Relaxed structures from a DFT study of gaseous Ir(hfac)(C2H4); name: (ethylene)(hexafluoroacetylacetonato)iridium

They can include metastable forms and fragments. An ion may have rearranged or come apart. Learned potentials proposed many of the starting structures.

The neutral form of Ir(hfac)(C2H4) (7 C, 6 F, 5 H, 1 Ir and 2 O atoms, singlet), relaxed in ωB97X-D3(BJ):
21
pbc="F F F"
Ir 0.37 1.144 -1.228
F -1.939 0.477 2.695
C -1.876 -0.592 1.888
F -3.041 -0.692 1.233
F -1.738 -1.683 2.656
C -0.713 -0.433 0.89
O -0.875 0.586 0.151
C 0.336 -1.356 0.898
C 1.429 -1.278 0.028
C 2.53 -2.356 0.105
F 3.725 -1.783 0.307
F 2.319 -3.235 1.097
F 2.582 -3.039 -1.048
O 1.65 -0.41 -0.863
H 0.297 -2.172 1.614
C -1.099 2.284 -2.175
C -0.41 3.079 -1.223
H -2.104 1.906 -1.958
H -0.891 2.412 -3.246
H 0.327 3.821 -1.56
H -0.878 3.321 -0.262

The cation of Ir(hfac)(C2H4) (7 C, 6 F, 5 H, 1 Ir and 2 O atoms, charge +1, doublet), relaxed in ωB97X-D3(BJ):
21
pbc="F F F"
Ir 0.379 0.783 -1.468
F -0.506 1.397 2.979
C -1.177 0.381 2.433
F -2.417 0.779 2.14
F -1.235 -0.623 3.304
C -0.465 -0.053 1.127
O -0.424 0.926 0.292
C 0.019 -1.344 0.988
C 0.666 -1.802 -0.168
C 1.172 -3.263 -0.253
F 2.48 -3.257 -0.514
F 0.956 -3.915 0.889
F 0.527 -3.884 -1.242
O 0.9 -1.134 -1.222
H -0.112 -2.035 1.819
C 0.522 2.928 -1.578
C -0.721 2.529 -2.083
H 1.337 3.194 -2.264
H 0.604 3.314 -0.556
H -1.618 2.6 -1.456
H -0.888 2.481 -3.167

The anion of Ir(hfac)(C2H4) (7 C, 6 F, 5 H, 1 Ir and 2 O atoms, charge -1, doublet), relaxed in ωB97X-D3(BJ):
21
pbc="F F F"
Ir -0.144 1.622 -0.445
F -2.836 -2.382 0.158
C -1.608 -2.548 -0.379
F -1.775 -2.712 -1.707
F -1.13 -3.721 0.1
C -0.699 -1.341 -0.074
O -1.111 -0.277 -0.598
C 0.428 -1.552 0.74
C 1.297 -0.516 1.125
C 2.471 -0.856 2.06
F 2.437 -0.109 3.182
F 2.492 -2.151 2.451
F 3.658 -0.613 1.462
O 1.256 0.699 0.81
H 0.617 -2.555 1.114
C -0.19 3.376 -1.471
C -1.446 2.652 -1.635
H 0.503 3.482 -2.32
H -0.202 4.269 -0.823
H -2.349 3.042 -1.139
H -1.668 2.189 -2.61
